Relaxed crystal structures

RaThN2 (P63/mmc), relaxed in r2SCAN:
{"group": "P6_3/mmc", "cell": {"a": 3.79, "c": 13.152}, "sites": [["Ra", "2c", "1/3", "2/3", 0.25], ["Th", "2a", 0, 0, 0], ["N", "4f", "1/3", "2/3", 0.5948]]}

BaCeN2 (P63/mmc), relaxed in r2SCAN:
{"group": "P6_3/mmc", "cell": {"a": 3.669, "c": 12.651}, "sites": [["Ba", "2c", "1/3", "2/3", 0.25], ["Ce", "2a", 0, 0, 0], ["N", "4f", "1/3", "2/3", 0.5967]]}

BaSnN2 (P63/mmc), relaxed in r2SCAN:
{"group": "P6_3/mmc", "cell": {"a": 3.44, "c": 12.216}, "sites": [["Ba", "2c", "1/3", "2/3", 0.25], ["Sn", "2a", 0, 0, 0], ["N", "4f", "1/3", "2/3", 0.5951]]}

BaHfN2 (P63/mmc), relaxed in r2SCAN:
{"group": "P6_3/mmc", "cell": {"a": 3.375, "c": 12.511}, "sites": [["Ba", "2c", "1/3", "2/3", 0.25], ["Hf", "2a", 0, 0, 0], ["N", "4f", "1/3", "2/3", 0.5923]]}

AcInN2 (P63/mmc), relaxed in r2SCAN:
{"group": "P6_3/mmc", "cell": {"a": 3.567, "c": 11.602}, "sites": [["Ac", "2c", "1/3", "2/3", 0.25], ["In", "2a", 0, 0, 0], ["N", "4f", "1/3", "2/3", 0.6108]]}

SrSnN2 (P63/mmc), relaxed in r2SCAN:
{"group": "P6_3/mmc", "cell": {"a": 3.364, "c": 11.668}, "sites": [["Sr", "2c", "1/3", "2/3", 0.25], ["Sn", "2a", 0, 0, 0], ["N", "4f", "1/3", "2/3", 0.6015]]}

MgThN2 (P63/mmc), relaxed in r2SCAN:
{"group": "P6_3/mmc", "cell": {"a": 3.408, "c": 11.113}, "sites": [["Th", "2c", "1/3", "2/3", 0.25], ["Mg", "2a", 0, 0, 0], ["N", "4f", "1/3", "2/3", 0.6194]]}
